Relaxed surfaces of La4GeTe3 (Cmmm)

Miller indices refer to the conventional cell with roughly a = 9.2 Å, b = 12.9 Å, c = 4.5 Å. A slab's termination, or an adsorbate's site, needn't be the most stable one. Unless it was free, the lattice is the bulk crystal's, which may come from another functional.

A (010) slab with La2Te2 beyond the crystal's formula (Ge2La10Te8), relaxed in r2SCAN+rVV10:
20
Lattice="4.512 0 0 0 9.1526 0 0 0 28.799" pbc="T T F"
Te 0 2.267 7.785
Te 0 6.885 7.785
La 2.256 0 8.198
La 2.256 4.576 8.25
La 0 2.492 11.137
La 0 6.661 11.137
Ge 2.256 4.576 11.188
Te 2.256 0 11.302
La 2.256 4.576 14.193
Te 0 2.288 14.399
Te 0 6.864 14.399
La 2.256 0 14.606
Te 2.256 4.576 17.497
Ge 2.256 0 17.611
La 0 2.084 17.662
La 0 7.068 17.662
La 2.256 0 20.549
La 2.256 4.576 20.601
Te 0 2.309 21.014
Te 0 6.844 21.014

A (010) slab with La2Te4 beyond the crystal's formula (Ge4La18Te16), relaxed in r2SCAN+rVV10:
38
Lattice="9.024 0 0 0 9.1526 0 0 0 28.799" pbc="T T F"
Te 4.529 2.284 7.885
Te 9.007 2.284 7.885
Te 4.529 6.868 7.885
Te 9.007 6.868 7.885
La 6.768 0 8.096
La 2.256 4.576 8.214
La 6.768 4.576 8.26
Te 2.256 0 11.23
Te 6.768 0 11.22
La 0.026 2.442 11.164
La 4.486 2.442 11.164
Ge 2.256 4.576 11.161
Ge 6.768 4.576 11.217
La 0.026 6.71 11.164
La 4.486 6.71 11.164
La 2.256 4.576 14.25
La 6.768 4.576 14.272
Te 0 2.288 14.399
Te 4.512 2.288 14.399
Te 0 6.864 14.399
Te 4.512 6.864 14.399
La 2.256 0 14.526
La 6.768 0 14.549
Ge 2.256 0 17.582
Ge 6.768 0 17.638
La 4.538 2.134 17.635
La 8.998 2.134 17.635
Te 2.256 4.576 17.579
Te 6.768 4.576 17.569
La 4.538 7.019 17.635
La 8.998 7.019 17.635
La 2.256 0 20.539
La 6.768 0 20.585
La 2.256 4.576 20.703
Te 0.017 2.292 20.914
Te 4.495 2.292 20.914
Te 0.017 6.86 20.914
Te 4.495 6.86 20.914
